Relaxed point defects in TiAl3 (I4/mmm)

Each is one defect in a periodic cell, named by the atoms that it adds and removes. Nearby atoms may have rearranged, and its site needn't be the most stable one. Unless it was free, the lattice is the bulk crystal's, which may come from another functional.

One interstitial Co atom (Al48CoTi16), relaxed in r2SCAN with the lattice free:
65
Lattice="7.6945 7.6945 0 -7.6945 0 -8.5819 -15.3889 15.3889 -17.1638" pbc="T T T"
Al -17.324 19.077 -23.529
Al -15.229 21.172 -23.529
Ti -17.324 13.477 -21.451
Ti -13.477 17.324 -21.439
Al -17.324 11.447 -19.408
Al -15.294 13.477 -19.408
Al -13.466 15.413 -19.3
Al -11.565 17.314 -19.3
Al -9.63 21.172 -17.895
Al -13.477 9.63 -17.161
Ti -11.547 11.56 -17.167
Al -13.473 13.477 -17.154
Al -9.63 13.477 -17.165
Ti -11.547 15.394 -17.167
Ti -7.713 15.394 -17.167
Al -9.63 17.32 -17.154
Ti -7.766 19.308 -17.131
Al -11.577 9.646 -15.019
Al -13.461 11.53 -15.019
Al -9.63 11.557 -15.023
Al -11.55 13.477 -15.023
Al -7.709 13.477 -15.023
Al -9.63 15.398 -15.023
Al -5.798 15.425 -15.019
Al -7.682 17.309 -15.019
Ti -9.63 9.637 -12.868
Ti -5.782 9.63 -12.857
Al -11.564 11.543 -12.907
Al -7.696 11.543 -12.907
Ti -5.79 13.477 -12.868
Al -7.696 15.411 -12.907
Al -7.692 7.72 -12.837
Al -3.873 11.54 -12.837
Al -3.873 15.415 -12.837
Al -7.698 5.783 -10.717
Al -5.793 7.718 -10.718
Al -7.694 9.62 -10.718
Al -3.871 9.64 -10.718
Al -5.772 11.542 -10.718
Al -1.935 11.546 -10.717
Al -3.866 13.477 -10.717
Al -1.935 15.408 -10.717
Al -5.782 1.936 -8.579
Al -5.787 5.783 -8.572
Al -1.935 9.634 -8.572
Ti -0.018 11.56 -8.586
Ti -3.799 3.919 -8.549
Ti -3.799 7.647 -8.549
Ti -0.071 7.647 -8.549
Co -1.935 5.783 -7.132
Al -5.767 0.036 -6.437
Al -3.883 1.92 -6.437
Al -4.03 5.783 -6.365
Al -1.935 7.878 -6.365
Al 0.012 9.646 -6.437
Al 1.896 11.53 -6.437
Ti -1.935 5.783 -4.408
Al -3.869 0.022 -4.326
Ti -1.935 1.928 -4.286
Al 0.002 3.845 -4.255
Ti 1.92 5.783 -4.286
Al -1.935 0.118 -2.245
Al 3.73 5.783 -2.245
Al 0.001 1.946 -2.137
Al 1.902 3.847 -2.137
